Relaxed structures from a DFT study of the fcc Ir(111) / 15 atomic planes of N-terminated rock-salt TiN(111) / fcc Ir(111) junction

They can include metastable forms and reference structures, such as a clean host or a free molecule. Learned potentials proposed many of the starting structures, and made any amorphous part.

The stack (Ir157N104Ti91), relaxed in r2SCAN under constraints:
352
Lattice="10.8468 0 0 -5.4234 9.3936 0 0 0 52" pbc="T T F"
Ir 0 1.566 6.5
Ir 2.712 1.566 6.5
Ir 5.423 1.566 6.5
Ir 8.135 1.566 6.5
Ir -1.356 3.914 6.5
Ir 1.356 3.914 6.5
Ir 4.068 3.914 6.5
Ir 6.779 3.914 6.5
Ir -2.712 6.262 6.5
Ir 0 6.262 6.5
Ir 2.712 6.262 6.5
Ir 5.423 6.262 6.5
Ir -4.068 8.611 6.5
Ir -1.356 8.611 6.5
Ir 1.356 8.611 6.5
Ir 4.068 8.611 6.5
Ir 1.356 0.783 8.723
Ir 4.068 0.783 8.723
Ir 6.779 0.783 8.723
Ir 9.491 0.783 8.723
Ir 0 3.131 8.723
Ir 2.712 3.131 8.723
Ir 5.423 3.131 8.723
Ir 8.135 3.131 8.723
Ir -1.356 5.48 8.723
Ir 1.356 5.48 8.723
Ir 4.068 5.48 8.723
Ir 6.779 5.48 8.723
Ir -2.712 7.828 8.723
Ir 0 7.828 8.723
Ir 2.712 7.828 8.723
Ir 5.423 7.828 8.723
Ir 2.711 0.008 10.923
Ir 5.423 0.003 10.918
Ir -1.349 2.346 10.931
Ir 1.353 2.347 10.93
Ir 4.076 2.352 10.928
Ir 6.789 2.354 10.933
Ir -2.711 4.699 10.934
Ir -0.002 4.687 10.93
Ir 2.715 4.693 10.929
Ir 5.429 4.698 10.924
Ir 1.347 7.039 10.925
Ir 4.063 7.044 10.914
Ir -4.072 7.051 10.92
Ir -1.362 7.051 10.926
Ir 2.709 9.385 10.926
Ir 5.419 9.386 10.928
Ir 4.116 3.923 13.147
Ir 2.683 6.221 13.149
Ir 5.415 6.304 13.132
Ir 4.067 8.561 13.143
Ir 8.173 1.524 13.158
Ir -0.008 1.56 13.172
Ir 2.724 1.603 13.159
Ir 5.465 1.571 13.163
Ir -1.341 3.898 13.169
Ir 1.343 3.89 13.158
Ir 6.831 3.93 13.175
Ir -0.053 6.237 13.158
Ir -2.766 6.303 13.161
Ir -1.371 8.639 13.157
Ir 1.341 8.577 13.154
Ir -4.097 8.653 13.155
Ir 9.595 0.516 15.35
Ir 6.855 0.693 15.328
Ir 4.107 0.865 15.33
Ir 1.385 0.998 15.315
Ir 8.393 2.939 15.326
Ir 5.626 3.148 15.346
Ir 1.15 5.344 15.319
Ir -1.556 5.487 15.348
Ir 4.095 5.541 15.284
Ir 2.598 7.66 15.337
Ir -0.099 7.792 15.333
Ir -2.81 7.951 15.319
Ir 2.844 3.246 15.354
Ir 6.642 5.706 15.353
N 5.421 6.157 17.032
N 1.248 1.802 17.172
N 9.143 2.623 17.171
N 3.319 4.003 17.209
N 0.494 4.792 17.164
N -2.476 5.479 17.189
N 2.562 6.983 17.249
N -3.333 8.282 17.233
N 4.614 9.101 17.154
N 7.054 0.477 17.301
N 4.154 1.091 17.309
N 6.181 3.325 17.262
N -0.353 7.657 17.309
Ti -0.447 1.411 18.107
Ti 1.663 3.502 18.109
Ti -1.187 4.296 18.086
Ti 5.813 7.885 18.138
Ti 2.933 8.662 18.133
Ti 2.468 0.591 18.158
Ti 7.486 2.172 18.173
Ti 4.553 2.8 18.193
Ti 6.687 5.005 18.171
Ti 3.791 5.703 18.17
Ti 0.916 6.448 18.182
Ti -2.033 7.151 18.182
Ti 0.007 9.335 18.231
N 0.833 0.161 19.481
N 8.771 0.912 19.499
N 5.833 1.628 19.544
N 2.906 2.336 19.514
N 0.003 3.067 19.465
N 7.924 3.796 19.494
N 5.003 4.517 19.501
N 2.105 5.238 19.493
N -0.818 5.947 19.503
N -3.759 6.663 19.488
N 4.192 7.404 19.478
N 1.274 8.132 19.536
N -1.672 8.834 19.534
Ti 7.107 0.426 20.719
Ti 4.158 1.136 20.725
Ti 1.249 1.853 20.685
Ti 9.18 2.594 20.69
Ti 6.235 3.313 20.714
Ti 3.325 4.043 20.706
Ti 0.425 4.75 20.686
Ti -2.505 5.457 20.693
Ti 5.431 6.192 20.704
Ti 2.529 6.938 20.704
Ti -0.41 7.63 20.725
Ti -3.337 8.335 20.7
Ti 4.605 9.084 20.685
N 2.498 0.652 21.913
N -0.416 1.382 21.904
N 7.515 2.108 21.914
N 4.587 2.823 21.92
N 1.669 3.542 21.907
N -1.242 4.27 21.907
N 6.681 4.994 21.916
N 3.76 5.716 21.915
N 0.844 6.433 21.913
N -2.081 7.155 21.915
N 5.843 7.884 21.913
N 2.93 8.61 21.917
N 0.004 9.327 21.92
Ti 0.843 0.181 23.126
Ti 8.774 0.894 23.123
Ti 5.848 1.616 23.135
Ti 2.924 2.35 23.126
Ti 0.006 3.067 23.121
Ti 7.933 3.782 23.124
Ti 5.008 4.508 23.127
Ti 2.085 5.236 23.126
Ti -0.838 5.949 23.126
Ti -3.748 6.679 23.127
Ti 4.177 7.401 23.124
Ti 1.253 8.122 23.132
Ti -1.666 8.847 23.135
N 9.182 2.584 24.349
N 0.421 4.75 24.349
N 7.099 0.418 24.353
N 4.173 1.14 24.354
N 1.252 1.861 24.35
N 6.262 3.308 24.353
N 3.34 4.031 24.352
N -2.5 5.471 24.352
N 5.428 6.197 24.352
N 2.509 6.919 24.351
N -0.413 7.639 24.352
N -3.337 8.362 24.352
N 4.594 9.086 24.351
Ti 2.504 0.653 25.563
Ti -0.42 1.38 25.567
Ti 7.512 2.107 25.568
Ti 4.592 2.825 25.567
Ti 1.672 3.541 25.563
Ti -1.243 4.27 25.566
Ti 6.682 4.995 25.567
Ti 3.758 5.714 25.566
Ti 0.842 6.435 25.565
Ti -2.078 7.16 25.564
Ti 5.841 7.884 25.567
Ti 2.92 8.608 25.566
Ti 0.003 9.329 25.566
N 0.839 0.18 26.779
N 8.765 0.9 26.783
N 5.846 1.619 26.78
N 2.923 2.341 26.779
N 0.002 3.066 26.783
N 7.933 3.787 26.783
N 5.013 4.508 26.778
N 2.085 5.232 26.778
N -0.833 5.956 26.78
N -3.748 6.68 26.779
N 4.176 7.405 26.777
N 1.253 8.125 26.779
N -1.665 8.847 26.779
Ti 7.103 0.416 28.007
Ti 4.178 1.143 28.004
Ti 1.253 1.869 28.008
Ti 9.183 2.584 28.015
Ti 6.263 3.301 28.008
Ti 3.338 4.036 27.996
Ti 0.413 4.755 28.008
Ti -2.505 5.468 28.009
Ti 5.424 6.193 27.995
Ti 2.511 6.924 27.996
Ti -0.415 7.64 28.003
Ti -3.337 8.366 28.003
Ti 4.6 9.092 28.006
N 2.505 0.656 29.214
N -0.42 1.379 29.227
N 7.514 2.109 29.228
N 4.599 2.824 29.213
N 1.671 3.539 29.218
N -1.245 4.267 29.228
N 6.687 4.997 29.219
N 3.758 5.716 29.21
N 0.834 6.433 29.214
N -2.08 7.16 29.215
N 5.842 7.89 29.213
N 2.916 8.612 29.218
N 0.003 9.331 29.215
Ti 0.841 0.196 30.44
Ti 8.755 0.901 30.447
Ti 5.857 1.609 30.442
Ti 2.952 2.331 30.422
Ti 0.003 3.059 30.45
Ti 5.026 4.508 30.404
Ti 2.083 5.221 30.404
Ti -0.847 5.951 30.443
Ti -3.754 6.709 30.42
Ti 4.167 7.413 30.402
Ti 1.228 8.106 30.423
Ti -1.666 8.85 30.423
Ti 7.94 3.794 30.451
N 7.082 0.413 31.642
N 4.179 1.134 31.642
N 1.266 1.853 31.641
N 6.276 3.31 31.631
N 3.355 4.022 31.594
N 0.419 4.738 31.631
N -2.497 5.488 31.642
N 5.428 6.211 31.591
N 2.495 6.913 31.592
N -0.421 7.645 31.641
N -3.33 8.371 31.638
N 4.58 9.097 31.625
N 9.182 2.586 31.678
Ti 2.498 0.625 32.947
Ti 3.762 5.713 32.907
Ti -2.053 7.171 32.942
Ti -0.02 9.348 32.943
Ti 4.623 2.858 32.957
Ti 1.713 3.472 32.955
Ti 6.725 5.064 32.962
Ti 0.858 6.39 32.958
Ti 5.795 7.894 32.952
Ti 2.841 8.609 32.958
Ti -0.48 1.349 33.051
Ti 7.512 2.173 33.051
Ti -1.185 4.234 33.062
N 5.037 4.573 33.833
N 2.138 5.18 33.832
N 4.111 7.391 33.829
N 0.793 0.164 33.933
N 2.999 2.324 33.894
N -0.799 5.935 33.949
N -3.771 6.756 33.886
N 1.202 8.068 33.888
N 8.678 0.868 33.963
N 5.852 1.65 33.959
N 0.078 3.007 33.969
N 7.947 3.879 33.967
N -1.674 8.848 34.086
Ir 2.464 0.239 35.846
Ir 5.146 0.225 35.849
Ir 10.718 0.203 35.796
Ir 8.009 0.327 35.812
Ir 6.394 2.485 35.801
Ir 3.656 2.587 35.794
Ir 0.913 2.685 35.806
Ir 7.844 4.756 35.811
Ir 5.112 4.866 35.813
Ir 2.374 4.994 35.812
Ir -0.329 5.084 35.798
Ir 6.558 7.179 35.796
Ir -1.656 7.302 35.843
Ir 3.855 7.303 35.812
Ir 1.13 7.394 35.797
Ir 3.777 1.035 38.023
Ir 6.525 1.005 37.983
Ir 9.25 1.043 37.983
Ir 1.081 1.056 37.977
Ir 7.85 3.33 37.985
Ir -0.318 3.397 37.983
Ir 2.394 3.403 37.99
Ir 5.118 3.359 38.002
Ir -1.671 5.711 37.981
Ir 1.07 5.747 38.001
Ir 3.783 5.722 37.987
Ir 6.485 5.675 37.99
Ir -2.999 8.055 38.02
Ir -0.269 8.075 38.02
Ir 2.472 8.083 37.99
Ir 5.163 8.059 37.998
Ir -0.288 1.814 40.222
Ir 2.421 1.811 40.217
Ir 5.138 1.807 40.221
Ir 7.86 1.81 40.221
Ir -1.64 4.15 40.222
Ir 1.071 4.161 40.227
Ir 3.783 4.159 40.228
Ir 6.495 4.153 40.228
Ir -2.992 6.495 40.218
Ir -0.28 6.508 40.222
Ir 2.432 6.505 40.228
Ir 5.14 6.501 40.229
Ir -4.348 8.849 40.22
Ir -1.638 8.852 40.226
Ir 1.081 8.859 40.217
Ir 3.792 8.853 40.227
Ir 2.43 0.242 42.427
Ir 5.142 0.242 42.427
Ir 7.853 0.242 42.427
Ir 10.565 0.242 42.427
Ir 1.074 2.59 42.427
Ir 3.786 2.59 42.427
Ir 6.497 2.59 42.427
Ir 9.209 2.59 42.427
Ir -0.282 4.939 42.427
Ir 2.43 4.939 42.427
Ir 5.142 4.939 42.427
Ir 7.853 4.939 42.427
Ir -1.638 7.287 42.427
Ir 1.074 7.287 42.427
Ir 3.786 7.287 42.427
Ir 6.497 7.287 42.427
Ir 1.074 1.025 44.65
Ir 3.786 1.025 44.65
Ir 6.497 1.025 44.65
Ir 9.209 1.025 44.65
Ir -0.282 3.373 44.65
Ir 2.43 3.373 44.65
Ir 5.142 3.373 44.65
Ir 7.853 3.373 44.65
Ir -1.638 5.722 44.65
Ir 1.074 5.722 44.65
Ir 3.786 5.722 44.65
Ir 6.497 5.722 44.65
Ir -2.994 8.07 44.65
Ir -0.282 8.07 44.65
Ir 2.43 8.07 44.65
Ir 5.142 8.07 44.65

The stack (Ir154N104Ti91), relaxed in r2SCAN under constraints:
349
Lattice="10.8468 0 0 -5.4234 9.3936 0 0 0 52" pbc="T T F"
Ir 2.276 0.027 6.5
Ir 4.987 0.027 6.5
Ir 7.699 0.027 6.5
Ir 10.411 0.027 6.5
Ir 0.92 2.376 6.5
Ir 3.632 2.376 6.5
Ir 6.343 2.376 6.5
Ir 9.055 2.376 6.5
Ir -0.436 4.724 6.5
Ir 2.276 4.724 6.5
Ir 4.987 4.724 6.5
Ir 7.699 4.724 6.5
Ir -1.792 7.073 6.5
Ir 0.92 7.073 6.5
Ir 3.632 7.073 6.5
Ir 6.343 7.073 6.5
Ir -0.436 1.593 8.723
Ir 2.276 1.593 8.723
Ir 4.987 1.593 8.723
Ir 7.699 1.593 8.723
Ir -1.792 3.941 8.723
Ir 0.92 3.941 8.723
Ir 3.632 3.941 8.723
Ir 6.343 3.941 8.723
Ir -3.148 6.29 8.723
Ir -0.436 6.29 8.723
Ir 2.276 6.29 8.723
Ir 4.987 6.29 8.723
Ir -4.504 8.638 8.723
Ir -1.792 8.638 8.723
Ir 0.92 8.638 8.723
Ir 3.632 8.638 8.723
Ir 0.927 0.813 10.931
Ir 3.644 0.809 10.928
Ir 6.351 0.808 10.928
Ir 9.054 0.81 10.907
Ir -0.442 3.153 10.929
Ir 2.279 3.154 10.924
Ir 4.988 3.166 10.924
Ir 7.691 3.164 10.931
Ir -1.798 5.51 10.925
Ir 0.912 5.497 10.929
Ir 3.624 5.505 10.923
Ir 6.336 5.519 10.928
Ir -0.438 7.849 10.925
Ir 2.274 7.846 10.929
Ir -3.144 7.858 10.927
Ir 4.984 7.863 10.929
Ir 7.718 0.028 13.139
Ir 10.398 0.047 13.142
Ir 0.958 2.345 13.147
Ir 6.351 2.424 13.147
Ir 9.045 2.357 13.14
Ir 3.585 7.055 13.147
Ir 5.048 0.039 13.161
Ir 2.313 0.053 13.162
Ir 3.683 2.396 13.155
Ir -0.457 4.665 13.162
Ir 2.269 4.669 13.156
Ir 7.656 4.744 13.163
Ir 4.943 4.759 13.154
Ir 0.923 7.025 13.163
Ir -1.793 7.072 13.162
Ir 6.301 7.121 13.162
Ir 9.047 0.809 15.25
Ir 5.323 1.555 15.347
Ir 2.52 1.719 15.318
Ir 0.72 3.667 15.347
Ir -1.99 3.866 15.32
Ir 6.112 4.089 15.318
Ir 2.262 6.016 15.319
Ir -0.477 6.164 15.323
Ir -3.237 6.388 15.323
Ir 4.85 6.599 15.347
Ir 1.085 8.505 15.32
Ir -1.663 8.665 15.323
Ir -4.469 8.845 15.319
N 1.077 0.066 17.217
N 9.055 0.807 17.191
N 6.128 1.526 17.194
N 3.14 2.23 17.163
N 0.293 2.981 17.194
N 8.26 3.664 17.216
N 5.355 4.369 17.162
N 2.396 5.217 17.162
N 4.471 7.308 17.195
N 1.555 8.086 17.216
N -0.523 5.914 17.299
N -3.428 6.547 17.3
N -1.427 8.748 17.3
Ti 4.825 2.695 18.068
Ti 1.956 3.526 18.068
Ti -0.94 4.198 18.149
Ti 4.11 5.595 18.069
Ti 6.138 7.766 18.15
Ti 2.722 0.57 18.167
Ti -0.14 1.317 18.178
Ti 7.786 1.985 18.179
Ti 7.001 4.837 18.169
Ti 1.167 6.409 18.167
Ti -1.794 7.07 18.218
Ti 3.244 8.516 18.179
Ti 0.268 9.246 18.151
N 7.382 0.331 19.497
N 4.457 1.059 19.493
N 1.535 1.769 19.491
N -1.369 2.493 19.498
N 6.557 3.208 19.49
N 3.631 3.938 19.456
N 0.724 4.663 19.493
N -2.2 5.371 19.526
N 5.712 6.094 19.492
N 2.8 6.837 19.491
N -0.118 7.565 19.526
N -3.059 8.272 19.526
N 4.879 8.991 19.498
Ti 1.11 0.067 20.709
Ti 9.053 0.806 20.712
Ti 6.13 1.546 20.691
Ti 3.203 2.257 20.681
Ti 0.307 2.97 20.691
Ti 8.242 3.689 20.709
Ti 5.302 4.409 20.68
Ti 2.388 5.15 20.681
Ti -0.53 5.864 20.72
Ti -3.468 6.577 20.72
Ti 4.454 7.299 20.691
Ti 1.539 8.056 20.709
Ti -1.38 8.766 20.72
N 2.791 0.572 21.908
N -0.124 1.292 21.913
N 7.8 2.01 21.915
N 4.876 2.734 21.902
N 1.965 3.46 21.901
N -0.952 4.178 21.913
N 6.965 4.895 21.909
N 4.049 5.619 21.902
N 1.134 6.348 21.909
N -1.793 7.069 21.916
N 6.129 7.787 21.913
N 3.215 8.513 21.914
N 0.29 9.243 21.914
Ti 7.382 0.327 23.126
Ti 4.467 1.051 23.121
Ti 1.55 1.769 23.122
Ti -1.373 2.496 23.127
Ti 6.55 3.222 23.121
Ti 3.63 3.939 23.113
Ti 0.714 4.656 23.12
Ti -2.211 5.386 23.128
Ti 5.71 6.108 23.119
Ti 2.791 6.828 23.122
Ti -0.125 7.548 23.129
Ti -3.043 8.274 23.127
Ti 4.882 8.995 23.126
N 6.133 1.531 24.349
N 3.214 2.254 24.347
N 8.219 3.696 24.35
N 5.298 4.419 24.346
N 2.38 5.142 24.347
N 4.463 7.309 24.349
N 1.128 0.084 24.35
N 9.053 0.806 24.35
N 0.294 2.975 24.35
N -0.539 5.864 24.351
N -3.464 6.586 24.35
N 1.545 8.033 24.35
N -1.375 8.757 24.35
Ti 2.796 0.567 25.563
Ti -0.124 1.289 25.564
Ti 7.803 2.01 25.565
Ti 4.881 2.732 25.56
Ti 1.961 3.458 25.561
Ti -0.96 4.182 25.564
Ti 6.969 4.899 25.563
Ti 4.049 5.62 25.56
Ti 1.127 6.348 25.566
Ti -1.793 7.073 25.567
Ti 6.134 7.79 25.564
Ti 3.214 8.509 25.565
Ti 0.295 9.236 25.566
N 7.385 0.323 26.779
N 4.465 1.043 26.778
N 1.545 1.77 26.777
N -1.374 2.493 26.777
N 6.551 3.213 26.776
N 3.628 3.937 26.776
N 0.711 4.661 26.778
N -2.206 5.384 26.778
N 5.716 6.107 26.776
N 2.793 6.829 26.779
N -0.124 7.549 26.782
N -3.044 8.273 26.779
N 4.881 8.997 26.776
Ti 1.127 0.079 28
Ti 9.049 0.806 28.002
Ti 6.129 1.528 28.003
Ti 3.215 2.247 28
Ti 0.296 2.976 28.002
Ti 8.222 3.697 28
Ti 5.3 4.421 27.993
Ti 2.382 5.148 28.005
Ti -0.535 5.862 28.014
Ti -3.459 6.579 28.001
Ti 4.46 7.313 28.001
Ti 1.539 8.037 28.017
Ti -1.377 8.747 28.01
N 2.8 0.563 29.214
N -0.125 1.287 29.21
N 7.808 2.006 29.216
N 4.887 2.727 29.211
N 1.958 3.456 29.212
N -0.954 4.183 29.219
N 6.972 4.904 29.211
N 4.04 5.623 29.213
N 1.121 6.348 29.228
N -1.789 7.073 29.225
N 6.13 7.794 29.211
N 3.207 8.511 29.222
N 0.297 9.231 29.227
Ti 7.388 0.328 30.45
Ti 4.475 1.025 30.426
Ti 1.545 1.759 30.417
Ti -1.358 2.507 30.42
Ti 6.567 3.219 30.4
Ti 3.629 3.916 30.403
Ti 0.721 4.66 30.448
Ti -2.199 5.393 30.425
Ti 5.704 6.108 30.401
Ti 2.777 6.825 30.432
Ti -3.059 8.273 30.429
Ti 4.862 9.002 30.426
Ti -0.122 7.553 30.467
N 1.118 0.08 31.63
N 9.055 0.814 31.639
N 6.152 1.524 31.616
N 3.216 2.241 31.607
N 0.303 2.971 31.642
N 8.237 3.702 31.612
N 5.301 4.42 31.579
N 2.369 5.129 31.624
N -3.468 6.596 31.61
N 4.445 7.317 31.62
N -0.531 5.869 31.664
N 1.53 8.037 31.678
N -1.379 8.747 31.652
Ti -0.11 1.275 32.935
Ti 4.936 2.741 32.915
Ti 6.968 4.936 32.926
Ti 4.004 5.593 32.918
Ti 2.815 0.598 32.954
Ti 7.864 2.019 32.956
Ti 1.951 3.426 32.964
Ti -0.965 4.19 32.997
Ti -1.814 7.121 33.021
Ti 6.1 7.804 32.956
Ti 3.204 8.475 33.013
Ti 1.049 6.333 33.093
Ti 0.35 9.238 33.094
N 6.589 3.248 33.818
N 3.661 3.902 33.828
N 5.673 6.089 33.815
N 4.513 1.088 33.861
N -2.234 5.42 33.88
N 2.763 6.771 33.925
N -3.105 8.302 33.912
N 4.85 9.01 33.943
N 7.44 0.36 33.963
N 1.544 1.721 33.954
N -1.327 2.508 33.955
N 0.728 4.613 33.979
N -0.167 7.558 34.062
Ir 7.912 1.045 35.796
Ir 5.138 1.196 35.761
Ir 2.338 1.384 35.768
Ir -1.386 3.302 35.793
Ir 6.682 3.463 35.793
Ir 3.931 3.649 35.79
Ir 1.203 3.835 35.781
Ir -2.661 5.759 35.795
Ir 5.474 5.949 35.794
Ir 2.8 6.105 35.797
Ir -1.133 8.03 35.797
Ir -3.867 8.236 35.778
Ir 4.266 8.45 35.78
Ir 3.988 0.39 37.928
Ir 9.439 0.45 37.95
Ir 8.081 2.738 37.949
Ir -1.357 5.08 37.946
Ir -2.689 7.415 37.947
Ir 2.682 7.512 37.944
Ir 1.295 0.43 37.952
Ir 6.694 0.404 37.955
Ir -0.026 2.773 37.952
Ir 2.635 2.799 37.955
Ir 5.338 2.76 37.95
Ir 6.758 5.094 37.957
Ir 1.329 5.2 37.953
Ir 4.049 5.151 37.965
Ir -0.008 7.459 37.976
Ir 5.421 7.498 37.959
Ir 1.316 1.994 40.18
Ir 4.022 1.993 40.181
Ir 6.73 1.984 40.179
Ir 9.451 1.988 40.178
Ir -0.032 4.346 40.174
Ir 5.391 4.334 40.196
Ir 8.102 4.331 40.183
Ir 2.679 4.355 40.186
Ir -1.388 6.68 40.191
Ir 1.322 6.697 40.186
Ir 4.042 6.693 40.181
Ir 6.754 6.68 40.186
Ir -2.748 9.033 40.171
Ir -0.041 9.029 40.181
Ir 2.67 9.036 40.177
Ir 5.389 9.04 40.18
Ir -0.037 1.208 42.384
Ir 2.675 1.208 42.384
Ir 5.386 1.208 42.384
Ir 8.098 1.208 42.384
Ir -1.393 3.557 42.384
Ir 1.319 3.557 42.384
Ir 4.031 3.557 42.384
Ir 6.742 3.557 42.384
Ir -2.749 5.905 42.384
Ir -0.037 5.905 42.384
Ir 2.675 5.905 42.384
Ir 5.386 5.905 42.384
Ir -4.105 8.253 42.384
Ir -1.393 8.253 42.384
Ir 1.319 8.253 42.384
Ir 4.031 8.253 42.384
Ir 1.319 0.425 44.607
Ir 4.031 0.425 44.607
Ir 6.742 0.425 44.607
Ir 9.454 0.425 44.607
Ir -0.037 2.774 44.607
Ir 2.675 2.774 44.607
Ir 5.386 2.774 44.607
Ir 8.098 2.774 44.607
Ir -1.393 5.122 44.607
Ir 1.319 5.122 44.607
Ir 4.031 5.122 44.607
Ir 6.742 5.122 44.607
Ir -2.749 7.471 44.607
Ir -0.037 7.471 44.607
Ir 2.675 7.471 44.607
Ir 5.386 7.471 44.607
